Relaxed structures from a DFT study of a Si dangling bond (backed by three Si, a centre of the Pb family) near the interface of SiO2 on Si(110) (model 2)

They can include metastable forms and reference structures, such as a clean host or a free molecule. Learned potentials proposed many of the starting structures, and made any amorphous part.

A periodic cell (H7O146Si306, charge +1), relaxed in HSE06:
459
Lattice="10.8886 11.5491 0 -10.8886 11.5491 0 0.126 0.4346 30.8014" pbc="T T T"
O 0.721 4.475 0.527
O -1.493 5.931 0.483
Si 4.143 6.388 0.459
O -1.361 10.402 0.516
O 9.529 10.402 0.516
O 0.722 16.024 0.534
O -1.493 17.481 0.488
Si 4.143 17.938 0.46
O -5.296 7.04 0.793
O 5.593 7.042 0.792
H 0.562 7.712 0.842
O -5.092 11.807 0.841
O 5.791 11.801 0.844
H 0.562 19.261 0.846
O -3.428 8.911 1.179
O 7.461 8.911 1.179
Si -2.449 10.107 1.708
Si 8.439 10.107 1.707
Si -9.563 11.662 1.699
Si 1.326 11.66 1.698
Si -8.195 13.622 1.657
Si 2.692 13.622 1.661
Si -2.725 13.819 1.744
Si 8.16 13.818 1.741
Si -2.531 5.874 1.78
Si -4.121 7.567 1.79
Si 6.767 7.567 1.79
Si -4.106 15.655 1.782
Si 6.781 15.656 1.779
Si -2.531 17.424 1.784
Si 1.488 4.088 1.916
Si -8.273 9.711 1.935
Si 2.617 9.709 1.932
Si 1.489 15.637 1.923
Si -3.944 11.872 2.009
Si 6.943 11.87 2.007
Si 1.317 7.801 2.126
Si 1.317 19.35 2.129
Si 2.783 5.987 2.251
Si 2.784 17.537 2.254
Si -6.788 13.641 3.632
Si 4.101 13.642 3.633
Si 0.03 0.175 3.685
Si -1.324 2.12 3.673
Si -6.726 9.788 3.727
Si 4.163 9.788 3.724
Si 0.03 11.723 3.684
Si -1.322 13.67 3.675
Si -5.42 15.58 3.75
Si 5.469 15.581 3.749
Si 0.069 4.007 3.797
Si -1.345 5.882 3.808
Si -5.326 7.881 3.82
Si 5.562 7.88 3.819
Si -1.335 9.793 3.769
Si -5.385 11.743 3.842
Si 5.504 11.742 3.842
Si 0.069 15.557 3.802
Si -1.345 17.432 3.811
Si -1.335 21.342 3.769
Si -0.069 7.832 3.934
Si -0.068 19.381 3.938
Si 4.204 5.978 4.033
Si 4.205 17.528 4.036
Si 2.778 9.799 5.649
Si -9.484 11.728 5.616
Si 1.405 11.728 5.615
Si -8.107 13.639 5.62
Si -2.67 13.645 5.639
Si 2.782 13.64 5.62
Si 8.219 13.645 5.639
Si 1.424 4.006 5.72
Si -2.723 5.912 5.7
Si -4.009 7.888 5.737
Si 6.88 7.887 5.736
Si -8.11 9.8 5.655
Si -2.689 9.829 5.696
Si 8.2 9.829 5.697
Si -4.066 15.534 5.684
Si 6.822 15.534 5.684
Si 1.425 15.556 5.723
Si -2.723 17.461 5.703
Si 2.754 5.946 5.84
Si 1.406 7.875 5.751
Si -4.054 11.742 5.759
Si 6.836 11.742 5.758
Si 2.755 17.496 5.843
Si 1.406 19.425 5.756
Si 0.059 0.178 7.567
Si -1.314 2.092 7.575
Si 0.045 4.012 7.628
Si -1.321 5.934 7.598
Si -5.407 7.876 7.632
Si 0.029 7.875 7.638
Si 5.481 7.875 7.628
Si -6.773 9.8 7.605
Si -1.311 9.813 7.605
Si 4.117 9.8 7.598
Si 0.06 11.727 7.564
Si -6.782 13.637 7.591
Si -1.314 13.642 7.574
Si 4.107 13.638 7.591
Si -5.417 15.551 7.622
Si 0.046 15.562 7.631
Si 5.471 15.553 7.622
Si -1.319 17.484 7.6
Si 0.03 19.424 7.644
Si -1.311 21.361 7.606
Si 4.133 5.941 7.714
Si -5.415 11.726 7.659
Si 5.473 11.726 7.657
Si 4.133 17.492 7.717
Si -2.685 5.936 9.517
Si -4.036 7.872 9.537
Si 1.395 7.867 9.544
Si 6.853 7.869 9.533
Si -8.135 9.797 9.53
Si -2.68 9.801 9.528
Si 2.751 9.796 9.517
Si 8.207 9.8 9.529
Si -9.492 11.723 9.506
Si 1.397 11.724 9.503
Si -8.135 13.646 9.529
Si -2.678 13.643 9.504
Si 2.754 13.648 9.529
Si 8.21 13.644 9.505
Si -4.044 15.559 9.539
Si 6.844 15.56 9.54
Si -2.683 17.483 9.519
Si 1.395 4.018 9.563
Si 2.754 5.941 9.606
Si -4.042 11.722 9.559
Si 6.847 11.723 9.556
Si 1.397 15.571 9.565
Si 2.757 17.493 9.611
Si 1.396 19.418 9.551
Si -1.325 2.104 11.43
Si -1.332 5.935 11.442
Si -5.411 7.868 11.449
Si 0.026 7.861 11.44
Si 5.473 7.862 11.44
Si 4.125 9.793 11.433
Si 0.026 11.726 11.419
Si 10.916 11.724 11.424
Si -1.325 13.656 11.428
Si -1.327 17.486 11.444
Si 0.043 4.016 11.493
Si 4.123 5.929 11.511
Si -6.767 9.795 11.452
Si -1.326 9.793 11.452
Si -5.411 11.723 11.467
Si 5.473 11.726 11.461
Si -6.767 13.645 11.46
Si 4.121 13.651 11.459
Si -5.401 15.564 11.479
Si 0.046 15.566 11.495
Si 5.488 15.57 11.481
Si 4.126 17.487 11.517
Si 0.031 19.412 11.452
Si -1.325 21.341 11.452
Si 1.413 7.834 13.327
Si 2.735 9.786 13.333
Si -9.484 11.718 13.327
Si 1.406 11.725 13.32
Si -2.693 13.668 13.339
Si 8.193 13.673 13.342
Si 1.415 19.394 13.343
Si 1.403 3.987 13.437
Si 2.767 5.911 13.436
Si -2.696 5.955 13.359
Si -4.076 7.875 13.374
Si 6.819 7.868 13.357
Si -8.138 9.791 13.369
Si -2.714 9.8 13.359
Si 8.172 9.799 13.358
Si -4.041 11.742 13.373
Si 6.85 11.744 13.36
Si -8.104 13.623 13.406
Si 2.782 13.633 13.404
Si -4.065 15.58 13.428
Si 1.408 15.555 13.439
Si 6.822 15.586 13.431
Si -2.693 17.497 13.359
Si 2.775 17.473 13.446
Si 0.054 7.873 15.212
Si -1.307 9.779 15.236
Si 4.121 9.849 15.232
Si 0.028 11.726 15.21
Si -1.343 13.653 15.249
Si 0.057 19.426 15.234
Si -1.31 21.329 15.233
Si 0.031 23.271 15.224
Si -1.359 2.085 15.259
Si -1.312 5.916 15.254
Si -5.469 7.89 15.28
Si 5.412 7.871 15.253
Si -6.785 9.861 15.297
Si -5.35 11.692 15.316
Si 5.526 11.701 15.295
Si -1.317 17.478 15.261
Si 0.034 3.995 15.369
Si 4.071 5.922 15.407
Si -6.756 13.621 15.362
Si 4.133 13.64 15.36
Si -5.419 15.55 15.393
Si 0.041 15.556 15.371
Si 5.47 15.568 15.397
Si 4.072 17.492 15.423
Si -2.74 5.83 17.111
Si -4.045 7.784 17.126
Si 6.833 7.786 17.096
Si 1.473 8.063 17.067
Si -2.754 17.365 17.122
Si 1.47 19.637 17.093
Si -2.501 9.586 17.245
Si 8.38 9.575 17.244
Si 2.783 9.998 17.192
Si 6.934 11.52 17.192
Si -3.927 11.553 17.211
Si -9.588 11.889 17.189
Si 1.294 11.93 17.175
Si -2.704 13.528 17.16
Si 8.161 13.529 17.186
Si 2.642 6.025 17.319
Si -8.071 9.988 17.272
Si -8.149 13.729 17.284
Si 2.744 13.754 17.284
Si 2.642 17.594 17.339
Si 1.301 4.066 17.39
Si -4.133 15.447 17.387
Si 6.757 15.467 17.392
Si 1.301 15.641 17.398
O 0.107 0.605 18.322
O 0.12 12.168 18.323
O -1.351 9.305 18.435
O -1.384 20.841 18.443
Si -1.064 1.647 18.81
Si 0.032 8.483 18.809
Si 4.494 9.834 18.823
Si -1.066 13.208 18.802
Si 0.012 20.031 18.825
Si -1.477 5.809 19.055
Si 5.491 7.716 19.054
Si -5.375 7.776 19.051
Si -5.28 11.803 19.101
Si 5.591 11.879 19.129
Si -1.488 17.352 19.065
O -0.274 6.934 19.177
Si -6.563 9.817 19.15
O -0.296 18.482 19.196
Si -0.224 3.787 19.257
Si 3.93 5.959 19.285
Si -6.893 13.504 19.276
Si 3.98 13.568 19.296
Si -0.226 15.339 19.264
Si 3.959 17.558 19.288
Si -5.591 15.559 19.374
Si 5.308 15.602 19.381
O 0.906 9.203 19.99
O 0.844 20.759 20.022
O -4.253 7.59 20.24
O 6.624 7.593 20.218
O -1.681 12.539 20.169
O 9.215 12.535 20.185
H -7.362 9.779 20.399
O -4.294 12.17 20.376
O 6.61 12.158 20.375
Si -2.906 6.767 20.626
Si -2.92 18.308 20.629
O 1.597 11.6 20.837
O -9.352 11.62 20.882
O 7.78 14.548 20.919
O -3.106 14.556 20.911
Si -3.014 12.94 20.995
Si 7.888 12.938 21.012
O -1.912 7.917 21.192
Si -8.244 12.79 21.18
Si 2.647 12.808 21.186
O -1.945 19.466 21.201
Si 1.029 10.15 21.309
Si -4.19 15.689 21.321
Si 6.715 15.702 21.327
Si 0.984 21.71 21.336
Si 0.695 3.722 21.426
O 1.432 5.161 21.414
Si 2.861 5.897 21.43
Si 0.688 15.287 21.431
O 1.45 16.708 21.399
Si 2.871 17.464 21.424
O 1.793 2.546 21.602
O -3.407 5.564 21.603
O 1.755 14.078 21.615
O -3.452 17.117 21.599
O -0.461 10.09 21.942
O -0.515 21.661 21.958
O 2.573 7.281 22.179
Si -1.747 9.141 22.227
O 2.559 18.829 22.201
Si -1.777 20.687 22.24
O 3.862 5.002 22.32
O -3.097 10.028 22.251
O 7.749 10.009 22.277
O 3.865 16.554 22.312
O 2.13 9.712 22.422
O -7.28 12.316 22.393
O 3.615 12.337 22.394
O 2.053 21.259 22.473
O -2.971 12.588 22.557
O 7.912 12.574 22.568
O -0.299 3.639 22.732
O -0.298 15.221 22.744
O -4.852 15.342 22.774
O 6.045 15.359 22.777
Si 2.835 8.495 23.203
Si 2.806 20.05 23.221
Si -3.513 11.235 23.254
Si 7.36 11.228 23.275
O 4.458 8.548 23.417
O -6.456 8.569 23.427
O -5.105 11.255 23.481
O 5.769 11.268 23.501
Si -5.947 16.3 23.492
Si 4.943 16.315 23.486
O -1.579 8.411 23.634
O -1.588 19.947 23.639
Si -6.459 12.107 23.78
Si 4.418 12.122 23.795
O -5.331 6.187 23.927
O 5.565 6.166 23.941
Si 0.058 3.443 24.309
H -6.07 13.392 24.335
Si 0.066 15.002 24.317
O 1.671 3.564 24.402
H 4.803 13.406 24.354
O 1.68 15.113 24.406
Si -5.54 7.698 24.465
Si 5.357 7.678 24.474
O -2.69 11.102 24.622
O 8.185 11.098 24.64
O -4.077 8.344 24.664
O 2.208 8.332 24.7
O 6.815 8.331 24.684
O -6.643 15.559 24.75
O 4.254 15.571 24.747
O 2.198 19.879 24.726
O -0.341 1.973 24.861
Si -2.487 8.055 24.908
O -7.384 11.327 24.891
O 3.486 11.335 24.892
O -0.339 13.529 24.858
Si -2.483 19.594 24.921
O 2.55 5.887 25.173
O -2.261 6.503 25.208
O 2.555 17.437 25.186
O -2.253 18.044 25.222
Si 2.757 4.308 25.322
O -0.634 4.517 25.307
Si 2.766 15.859 25.325
O -0.618 16.066 25.329
Si 2.837 7.326 25.824
O -6.431 7.616 25.848
O 4.452 7.612 25.846
Si 2.843 18.875 25.838
O -1.859 9.019 26.046
Si -2.21 10.592 26.073
Si 8.677 10.586 26.087
O -1.852 20.565 26.052
Si -1.236 5.735 26.176
Si -1.224 17.286 26.193
Si -0.637 1.575 26.41
Si -0.636 13.127 26.406
Si -7.534 11.438 26.507
Si 3.349 11.434 26.512
O -0.963 11.534 26.522
O 9.919 11.533 26.533
O -0.043 6.709 26.639
O -0.034 18.264 26.651
O -1.961 13.921 26.844
O 8.929 13.926 26.844
O 2.512 3.903 26.861
O -7.733 12.978 26.929
O 3.156 12.97 26.945
O 2.526 15.446 26.863
O -8.844 10.632 27.043
O -3.478 10.608 27.045
O 2.041 10.624 27.042
O 7.411 10.59 27.063
O -4.435 13.023 27.103
O 6.463 13.01 27.089
O -6.123 10.95 27.16
O 4.765 10.943 27.151
O -4.088 15.492 27.226
O 6.791 15.483 27.224
O 0.628 2.04 27.326
O -4.29 6.662 27.305
H -5.225 6.877 27.306
H 5.67 6.883 27.339
O 2.295 7.341 27.344
O 0.628 13.593 27.323
O -4.285 18.217 27.314
O 2.307 18.885 27.362
O -2.044 5.397 27.537
Si -4.667 11.506 27.592
Si 6.22 11.5 27.591
Si -8.726 14.052 27.598
Si -3.358 14.105 27.62
Si 2.163 14.052 27.602
Si 7.529 14.1 27.616
O -2.035 16.952 27.554
Si -3.627 5.33 27.894
Si 0.754 7.279 27.916
Si -3.619 16.885 27.903
Si 0.765 18.831 27.929
O 0.447 8.828 28.254
O 0.458 20.381 28.26
Si 1.341 10.161 28.446
Si 1.35 21.716 28.448
O 0.39 6.366 29.21
O 0.396 11.204 29.233
O -4.43 11.54 29.176
O 6.448 11.552 29.175
O -2.973 14.033 29.208
O 7.913 14.028 29.205
O -8.38 14.273 29.168
O 2.502 14.276 29.173
O 0.396 17.919 29.221
O 0.402 22.756 29.235
O -8.295 10.002 29.426
O 2.584 9.994 29.425
O -3.938 5.149 29.479
O -3.934 16.701 29.487
O -1.117 4.2 29.849
O -6.86 12.359 29.942
O 4.018 12.36 29.949
O -1.112 15.751 29.854
O -5.766 14.687 29.981
O 5.117 14.687 29.982
O -0.65 1.677 30.245
O -0.648 13.226 30.245
Si -7.193 13.925 30.241
Si 3.689 13.927 30.245
Si -1.8 2.799 30.295
O 3.466 7.872 30.342
Si -5.52 11.537 30.332
Si 5.36 11.538 30.332
Si -1.797 14.35 30.298
O 3.465 19.424 30.346
Si -0.319 5.495 30.391
O 4.515 5.51 30.366
Si -0.317 17.046 30.398
O 4.513 17.061 30.365
O -5.898 9.992 30.517
O 4.986 9.991 30.506
Si -5.077 16.087 30.467
Si 5.809 16.087 30.463
Si -7.417 9.466 30.635
Si 3.469 9.463 30.631
Si -0.072 11.785 30.673
Si 10.818 11.787 30.674

A periodic cell (H7O146Si306, net moment 1 μB), relaxed in HSE06:
459
Lattice="10.8886 11.5491 0 -10.8886 11.5491 0 0.126 0.4346 30.8014" pbc="T T T"
O 0.722 4.477 0.528
O -1.494 5.931 0.481
Si 4.145 6.39 0.458
O -1.361 10.402 0.514
O 9.528 10.401 0.514
O 0.721 16.025 0.533
O -1.494 17.481 0.484
Si 4.144 17.939 0.459
O -5.294 7.042 0.791
O 5.594 7.043 0.791
H 0.564 7.712 0.842
O -5.091 11.81 0.839
O 5.797 11.807 0.839
H 0.563 19.261 0.845
O -3.427 8.912 1.179
O 7.462 8.912 1.179
Si -2.449 10.108 1.708
Si 8.441 10.107 1.708
Si -9.564 11.662 1.699
Si 1.325 11.661 1.698
Si -8.196 13.623 1.657
Si 2.692 13.622 1.66
Si -2.725 13.82 1.743
Si 8.163 13.819 1.742
Si -2.53 5.874 1.78
Si -4.121 7.568 1.79
Si 6.768 7.568 1.791
Si -4.107 15.655 1.78
Si 6.781 15.656 1.779
Si -2.531 17.424 1.783
Si 1.488 4.089 1.918
Si -8.273 9.711 1.936
Si 2.616 9.71 1.935
Si 1.489 15.638 1.922
Si -3.944 11.873 2.008
Si 6.944 11.872 2.007
Si 1.317 7.801 2.127
Si 1.317 19.35 2.128
Si 2.785 5.987 2.251
Si 2.785 17.537 2.252
Si -6.788 13.643 3.632
Si 4.101 13.642 3.633
Si 0.03 0.176 3.685
Si -1.323 2.122 3.675
Si -6.726 9.789 3.727
Si 4.163 9.789 3.726
Si 0.03 11.724 3.685
Si -1.322 13.671 3.675
Si -5.419 15.581 3.75
Si 5.47 15.582 3.749
Si 0.07 4.009 3.799
Si -1.345 5.883 3.808
Si -5.325 7.881 3.82
Si 5.564 7.881 3.82
Si -1.335 9.794 3.77
Si -5.384 11.744 3.842
Si 5.505 11.743 3.842
Si 0.07 15.558 3.802
Si -1.345 17.432 3.81
Si -1.335 21.343 3.77
Si -0.069 7.833 3.935
Si -0.069 19.382 3.937
Si 4.204 5.979 4.034
Si 4.205 17.529 4.035
Si -9.484 11.729 5.617
Si 1.405 11.729 5.616
Si -8.105 13.641 5.621
Si -2.669 13.646 5.64
Si 2.784 13.641 5.621
Si 8.22 13.646 5.64
Si 1.425 4.008 5.722
Si -2.722 5.913 5.701
Si -4.01 7.889 5.738
Si 6.879 7.889 5.739
Si -8.109 9.801 5.655
Si -2.688 9.83 5.697
Si 2.78 9.801 5.653
Si 8.2 9.83 5.698
Si -4.067 15.536 5.685
Si 6.822 15.536 5.685
Si 1.426 15.557 5.723
Si -2.723 17.462 5.703
Si 2.756 5.948 5.842
Si 1.406 7.877 5.753
Si -4.054 11.743 5.76
Si 6.835 11.743 5.76
Si 2.756 17.497 5.843
Si 1.406 19.426 5.756
Si 0.06 0.179 7.568
Si -1.314 2.094 7.575
Si 0.046 4.014 7.63
Si -1.32 5.936 7.599
Si -5.406 7.877 7.633
Si 0.031 7.876 7.642
Si 5.482 7.877 7.634
Si -6.772 9.801 7.606
Si -1.311 9.814 7.607
Si 4.117 9.801 7.604
Si 0.061 11.728 7.566
Si -6.782 13.639 7.593
Si -1.314 13.643 7.575
Si 4.107 13.639 7.593
Si -5.417 15.554 7.624
Si 0.046 15.563 7.631
Si 5.472 15.554 7.624
Si -1.32 17.485 7.601
Si 0.031 19.426 7.645
Si -1.311 21.363 7.608
Si 4.133 5.943 7.717
Si -5.415 11.727 7.66
Si 5.474 11.727 7.66
Si 4.133 17.493 7.718
Si -2.683 5.937 9.519
Si -4.035 7.873 9.538
Si 1.396 7.87 9.549
Si 6.854 7.872 9.539
Si -8.135 9.798 9.53
Si -2.679 9.802 9.53
Si 2.753 9.798 9.526
Si 8.209 9.802 9.531
Si -9.492 11.724 9.508
Si 1.397 11.725 9.507
Si -8.135 13.648 9.531
Si -2.677 13.645 9.506
Si 2.754 13.649 9.532
Si 8.212 13.645 9.506
Si -4.044 15.561 9.542
Si 6.845 15.562 9.542
Si -2.683 17.486 9.521
Si 1.396 4.022 9.566
Si 2.756 5.944 9.611
Si -4.041 11.724 9.56
Si 6.847 11.724 9.562
Si 1.396 15.571 9.567
Si 2.756 17.494 9.612
Si 1.396 19.419 9.552
Si -1.326 2.106 11.432
Si -1.33 5.939 11.445
Si -5.411 7.868 11.448
Si 0.03 7.864 11.449
Si 5.477 7.868 11.45
Si 4.123 9.796 11.445
Si 0.027 11.727 11.423
Si 10.915 11.726 11.426
Si -1.325 13.657 11.431
Si -1.331 17.489 11.448
Si 0.044 4.018 11.496
Si 4.126 5.936 11.515
Si -6.766 9.796 11.452
Si -1.326 9.794 11.455
Si -5.411 11.725 11.468
Si 5.477 11.726 11.469
Si -6.766 13.648 11.461
Si 4.122 13.65 11.462
Si -5.401 15.568 11.482
Si 0.044 15.568 11.497
Si 5.488 15.569 11.482
Si 4.126 17.487 11.517
Si 0.03 19.414 11.453
Si -1.327 21.343 11.457
Si 1.418 7.844 13.336
Si -9.483 11.72 13.328
Si 1.408 11.722 13.324
Si -2.695 13.671 13.342
Si 8.192 13.67 13.343
Si 1.415 19.394 13.343
Si 1.412 3.998 13.435
Si 2.773 5.921 13.442
Si -2.696 5.955 13.361
Si -4.077 7.875 13.373
Si 6.809 7.875 13.377
Si -8.138 9.792 13.367
Si -2.715 9.801 13.361
Si 2.749 9.793 13.357
Si 8.17 9.801 13.363
Si -4.042 11.744 13.373
Si 6.844 11.744 13.378
Si -8.104 13.628 13.407
Si 2.785 13.63 13.408
Si 1.411 15.55 13.437
Si -4.066 15.585 13.432
Si 6.822 15.585 13.432
Si -2.697 17.505 13.362
Si 2.773 17.472 13.445
Si -1.343 2.098 15.248
Si 0.057 7.877 15.222
Si -1.306 9.78 15.235
Si 0.032 11.725 15.217
Si -1.34 13.649 15.248
Si 0.054 19.427 15.23
Si -1.314 21.329 15.24
Si 0.029 23.271 15.22
Si -1.309 5.921 15.254
Si -5.474 7.888 15.277
Si 5.409 7.889 15.281
Si -6.787 9.861 15.296
Si 4.098 9.862 15.287
Si -5.354 11.696 15.316
Si 5.53 11.696 15.321
Si -1.313 17.472 15.258
Si 0.042 4.002 15.363
Si 4.07 5.936 15.419
Si -6.755 13.629 15.363
Si 4.133 13.632 15.365
Si -5.423 15.56 15.396
Si 0.042 15.555 15.365
Si 5.466 15.562 15.398
Si 4.07 17.488 15.421
Si -2.744 5.828 17.106
Si -4.049 7.781 17.121
Si 6.824 7.785 17.131
Si 1.472 8.081 17.078
Si -2.754 17.38 17.108
Si 1.467 19.632 17.09
Si -2.509 9.585 17.239
Si 8.367 9.585 17.245
Si -3.929 11.556 17.208
Si 6.949 11.552 17.216
Si -9.589 11.893 17.186
Si 1.3 11.896 17.184
Si -2.706 13.533 17.157
Si 8.179 13.53 17.159
Si 2.633 6.034 17.33
Si -8.078 9.986 17.268
Si 2.808 9.989 17.262
Si -8.153 13.733 17.282
Si 2.734 13.739 17.284
Si 2.635 17.587 17.335
Si 1.3 4.075 17.39
Si -4.129 15.457 17.385
Si 6.763 15.459 17.385
Si 1.299 15.63 17.392
O 0.112 0.609 18.322
O 0.112 12.162 18.319
O -1.371 9.296 18.435
O -1.381 20.848 18.438
Si -1.069 1.651 18.797
Si 0.017 8.477 18.811
Si -1.066 13.204 18.797
Si 0.005 20.03 18.82
Si -5.384 7.769 19.043
Si -1.487 5.803 19.053
Si 5.476 7.77 19.059
Si -6.567 9.812 19.142
Si 4.316 9.821 19.105
Si -5.286 11.8 19.096
Si 5.586 11.807 19.109
Si -1.499 17.356 19.055
O -0.29 6.93 19.19
O -0.303 18.483 19.195
Si -0.229 3.785 19.256
Si 3.949 5.982 19.278
Si -6.892 13.507 19.273
Si 3.995 13.523 19.274
Si -0.234 15.341 19.256
Si 3.96 17.542 19.278
Si -5.598 15.567 19.367
Si 5.296 15.576 19.368
O 0.867 9.202 20.003
O 0.844 20.756 20.018
O -4.265 7.589 20.235
O 6.602 7.594 20.242
O -1.688 12.533 20.162
O 9.192 12.528 20.159
H -7.364 9.775 20.392
O -4.301 12.159 20.376
O 6.578 12.155 20.383
Si -2.922 6.759 20.62
Si -2.94 18.311 20.619
O -9.356 11.619 20.881
O 1.556 11.613 20.859
O -3.112 14.548 20.91
O 7.774 14.542 20.913
Si -3.019 12.932 20.988
Si 7.864 12.928 20.99
O -1.93 7.906 21.197
Si -8.25 12.793 21.173
Si 2.644 12.8 21.168
O -1.95 19.459 21.195
Si 1.009 10.153 21.313
Si -4.192 15.687 21.31
Si 6.702 15.691 21.312
Si 0.979 21.709 21.329
Si 0.695 3.731 21.419
O 1.434 5.166 21.41
Si 2.865 5.903 21.412
Si 0.693 15.285 21.417
O 1.441 16.716 21.398
Si 2.868 17.461 21.412
O 1.785 2.546 21.602
O -3.428 5.557 21.596
O 1.773 14.09 21.598
O -3.444 17.109 21.595
O -0.483 10.091 21.953
O -0.52 21.657 21.952
O 2.575 7.276 22.185
Si -1.76 9.132 22.227
O 2.568 18.83 22.191
Si -1.783 20.682 22.229
O 3.855 4.998 22.312
O -3.116 10.011 22.263
O 7.744 10.002 22.276
O 3.852 16.551 22.313
O 2.098 9.711 22.437
O -7.289 12.318 22.391
O 3.599 12.332 22.392
O 2.046 21.257 22.472
O -2.971 12.577 22.551
O 7.917 12.569 22.552
O -0.296 3.652 22.733
O -0.291 15.214 22.737
O -4.854 15.342 22.768
O 6.036 15.351 22.769
Si 2.826 8.498 23.198
Si 2.804 20.049 23.212
Si -3.521 11.231 23.253
Si 7.357 11.231 23.261
O -6.459 8.573 23.428
O 4.45 8.559 23.421
O -5.113 11.26 23.485
O 5.768 11.272 23.499
Si -5.95 16.302 23.477
Si 4.939 16.311 23.476
O -1.586 8.399 23.634
O -1.59 19.944 23.631
Si -6.468 12.11 23.776
Si 4.411 12.121 23.782
O -5.333 6.185 23.916
O 5.562 6.171 23.925
Si 0.059 3.447 24.305
H -6.083 13.394 24.337
H 4.791 13.404 24.346
Si 0.066 14.998 24.308
O 1.672 3.554 24.409
O 1.68 15.101 24.41
Si -5.544 7.692 24.458
Si 5.352 7.68 24.461
O -2.703 11.104 24.626
O 8.181 11.103 24.631
O -4.083 8.338 24.672
O 2.209 8.331 24.703
O 6.811 8.329 24.682
O -6.641 15.568 24.745
O 4.255 15.576 24.748
O 2.197 19.875 24.72
O -0.348 1.977 24.857
Si -2.492 8.05 24.909
O -7.39 11.327 24.89
O 3.487 11.333 24.89
O -0.345 13.528 24.855
Si -2.486 19.594 24.912
O 2.538 5.883 25.177
O -2.267 6.499 25.216
O 2.539 17.431 25.185
O -2.256 18.045 25.22
Si 2.76 4.306 25.319
O -0.629 4.518 25.312
Si 2.765 15.855 25.322
O -0.617 16.065 25.321
Si 2.837 7.322 25.821
O -6.435 7.6 25.843
O 4.455 7.597 25.841
Si 2.837 18.869 25.831
O -1.863 9.018 26.044
O -1.855 20.566 26.043
Si -2.212 10.591 26.07
Si 8.676 10.588 26.073
Si -1.235 5.735 26.179
Si -1.226 17.283 26.186
Si -0.637 1.575 26.404
Si -0.636 13.125 26.401
Si -7.533 11.434 26.505
Si 3.352 11.433 26.506
O -0.964 11.532 26.519
O 9.921 11.532 26.523
O -0.045 6.713 26.642
O -0.037 18.262 26.649
O -1.96 13.92 26.845
O 8.931 13.923 26.849
O 2.524 3.898 26.86
O -7.73 12.971 26.937
O 3.158 12.968 26.946
O 2.53 15.444 26.862
O -8.842 10.627 27.043
O 2.044 10.624 27.043
O -3.472 10.606 27.054
O 7.416 10.597 27.058
O 4.767 10.942 27.149
O -4.434 13.02 27.1
O 6.46 13.013 27.094
O -6.121 10.945 27.155
O -4.09 15.488 27.225
O 6.793 15.484 27.226
O 0.63 2.039 27.318
O -4.292 6.663 27.315
H -5.23 6.86 27.265
H 5.664 6.863 27.272
O 2.298 7.34 27.344
O 0.63 13.59 27.318
O -4.286 18.215 27.317
O 2.305 18.885 27.357
O -2.042 5.398 27.543
O -2.036 16.948 27.549
Si -4.667 11.504 27.59
Si 6.221 11.499 27.588
Si 2.164 14.049 27.598
Si -8.724 14.05 27.595
Si -3.358 14.103 27.618
Si 7.53 14.1 27.617
Si -3.626 5.331 27.895
Si 0.758 7.28 27.916
Si -3.621 16.883 27.897
Si 0.763 18.829 27.924
O 0.452 8.828 28.258
O 0.458 20.378 28.261
Si 1.345 10.162 28.447
Si 1.349 21.714 28.447
O 0.393 6.366 29.211
O 0.397 11.205 29.232
O -4.435 11.542 29.175
O 6.45 11.545 29.173
O -2.974 14.03 29.207
O 7.912 14.028 29.208
O -8.384 14.273 29.167
O 2.501 14.274 29.171
O 0.395 17.917 29.218
O 0.4 22.755 29.233
O -8.297 10.002 29.428
O 2.586 9.999 29.428
O -3.934 5.147 29.482
O -3.932 16.697 29.483
O -1.114 4.199 29.849
O -6.864 12.361 29.945
O 4.021 12.36 29.947
O -1.112 15.749 29.851
O -5.77 14.689 29.979
O 5.116 14.689 29.98
O -0.65 1.676 30.244
O -0.649 13.226 30.244
Si -7.197 13.927 30.24
Si 3.689 13.927 30.243
Si -1.799 2.799 30.295
O 3.467 7.875 30.344
Si -5.523 11.539 30.332
Si 5.363 11.539 30.331
Si -1.798 14.349 30.296
O 3.466 19.425 30.345
Si -0.318 5.496 30.39
O 4.517 5.513 30.363
Si -0.317 17.045 30.395
O 4.515 17.063 30.363
O -5.899 9.994 30.518
O 4.987 9.993 30.513
Si -5.077 16.088 30.464
Si 5.81 16.087 30.463
Si -7.418 9.467 30.636
Si 3.47 9.465 30.635
Si -0.071 11.785 30.672
Si 10.818 11.786 30.673
